Relaxed structures: TiAlPt10P2

In TiAlPt10P2, every Al atom was replaced by Zn, Ga, Zr or Sn. Each began in the structure of TiAlPt10P2, and the atoms and the lattice relaxed within its symmetry.

TiAlPt10P2 (I4/mmm), relaxed in optPBE-vdW (VASP):
{"group": "I4/mmm", "cell": {"a": 5.626, "c": 13.842}, "sites": [["Al", "2a", 0, 0, 0], ["P", "4d", 0, 0.5, 0.25], ["Pt", "4c", 0, 0.5, 0], ["Pt", "16m", 0.2488, 0.2488, 0.3569], ["Ti", "2b", 0, 0, 0.5]]}

TiZnPt10P2 (I4/mmm), relaxed in PBEsol (VASP):
{"group": "I4/mmm", "cell": {"a": 5.532, "c": 13.574}, "sites": [["P", "4d", 0, 0.5, 0.25], ["Pt", "4c", 0, 0.5, 0], ["Pt", "16m", 0.2481, 0.2481, 0.3563], ["Ti", "2b", 0, 0, 0.5], ["Zn", "2a", 0, 0, 0]]}

TiZnPt10P2 (I4/mmm), relaxed in optPBE-vdW (VASP):
{"group": "I4/mmm", "cell": {"a": 5.63, "c": 13.825}, "sites": [["P", "4d", 0, 0.5, 0.25], ["Pt", "4c", 0, 0.5, 0], ["Pt", "16m", 0.2478, 0.2478, 0.3566], ["Ti", "2b", 0, 0, 0.5], ["Zn", "2a", 0, 0, 0]]}

TiGaPt10P2 (I4/mmm), relaxed in PBEsol (VASP):
{"group": "I4/mmm", "cell": {"a": 5.537, "c": 13.625}, "sites": [["Ga", "2a", 0, 0, 0], ["P", "4d", 0, 0.5, 0.25], ["Pt", "4c", 0, 0.5, 0], ["Pt", "16m", 0.2478, 0.2478, 0.3557], ["Ti", "2b", 0, 0, 0.5]]}

TiGaPt10P2 (I4/mmm), relaxed in optPBE-vdW (VASP):
{"group": "I4/mmm", "cell": {"a": 5.632, "c": 13.889}, "sites": [["Ga", "2a", 0, 0, 0], ["P", "4d", 0, 0.5, 0.25], ["Pt", "4c", 0, 0.5, 0], ["Pt", "16m", 0.2474, 0.2474, 0.3561], ["Ti", "2b", 0, 0, 0.5]]}

ZrTiPt10P2 (I4/mmm), relaxed in PBEsol (VASP):
{"group": "I4/mmm", "cell": {"a": 5.587, "c": 13.728}, "sites": [["P", "4d", 0, 0.5, 0.25], ["Pt", "4c", 0, 0.5, 0], ["Pt", "16m", 0.2474, 0.2474, 0.3549], ["Ti", "2b", 0, 0, 0.5], ["Zr", "2a", 0, 0, 0]]}

ZrTiPt10P2 (I4/mmm), relaxed in optPBE-vdW (VASP):
{"group": "I4/mmm", "cell": {"a": 5.681, "c": 13.991}, "sites": [["P", "4d", 0, 0.5, 0.25], ["Pt", "4c", 0, 0.5, 0], ["Pt", "16m", 0.2474, 0.2474, 0.3557], ["Ti", "2b", 0, 0, 0.5], ["Zr", "2a", 0, 0, 0]]}

TiSnPt10P2 (I4/mmm), relaxed in PBEsol (VASP):
{"group": "I4/mmm", "cell": {"a": 5.575, "c": 13.798}, "sites": [["P", "4d", 0, 0.5, 0.25], ["Pt", "4c", 0, 0.5, 0], ["Pt", "16m", 0.2453, 0.2453, 0.3537], ["Sn", "2a", 0, 0, 0], ["Ti", "2b", 0, 0, 0.5]]}

TiSnPt10P2 (I4/mmm), relaxed in optPBE-vdW (VASP):
{"group": "I4/mmm", "cell": {"a": 5.672, "c": 14.067}, "sites": [["P", "4d", 0, 0.5, 0.25], ["Pt", "4c", 0, 0.5, 0], ["Pt", "16m", 0.2448, 0.2448, 0.354], ["Sn", "2a", 0, 0, 0], ["Ti", "2b", 0, 0, 0.5]]}

ZrTiPt10P2 (I4/mmm), held on the lattice of TiAlPt10P2, relaxed in r2SCAN (VASP):
{"group": "I4/mmm", "cell": {"a": 5.559, "c": 13.681}, "sites": [["P", "4d", 0, 0.5, 0.25], ["Pt", "4c", 0, 0.5, 0], ["Pt", "16m", 0.2475, 0.2475, 0.3544], ["Ti", "2b", 0, 0, 0.5], ["Zr", "2a", 0, 0, 0]]}

ZrTiPt10P2 (I4/mmm), held on the lattice of TiAlPt10P2, relaxed in PBEsol (VASP):
{"group": "I4/mmm", "cell": {"a": 5.534, "c": 13.59}, "sites": [["P", "4d", 0, 0.5, 0.25], ["Pt", "4c", 0, 0.5, 0], ["Pt", "16m", 0.2474, 0.2474, 0.3546], ["Ti", "2b", 0, 0, 0.5], ["Zr", "2a", 0, 0, 0]]}

ZrTiPt10P2 (I4/mmm), held on the lattice of TiAlPt10P2, relaxed in optPBE-vdW (VASP):
{"group": "I4/mmm", "cell": {"a": 5.626, "c": 13.843}, "sites": [["P", "4d", 0, 0.5, 0.25], ["Pt", "4c", 0, 0.5, 0], ["Pt", "16m", 0.2474, 0.2474, 0.3552], ["Ti", "2b", 0, 0, 0.5], ["Zr", "2a", 0, 0, 0]]}
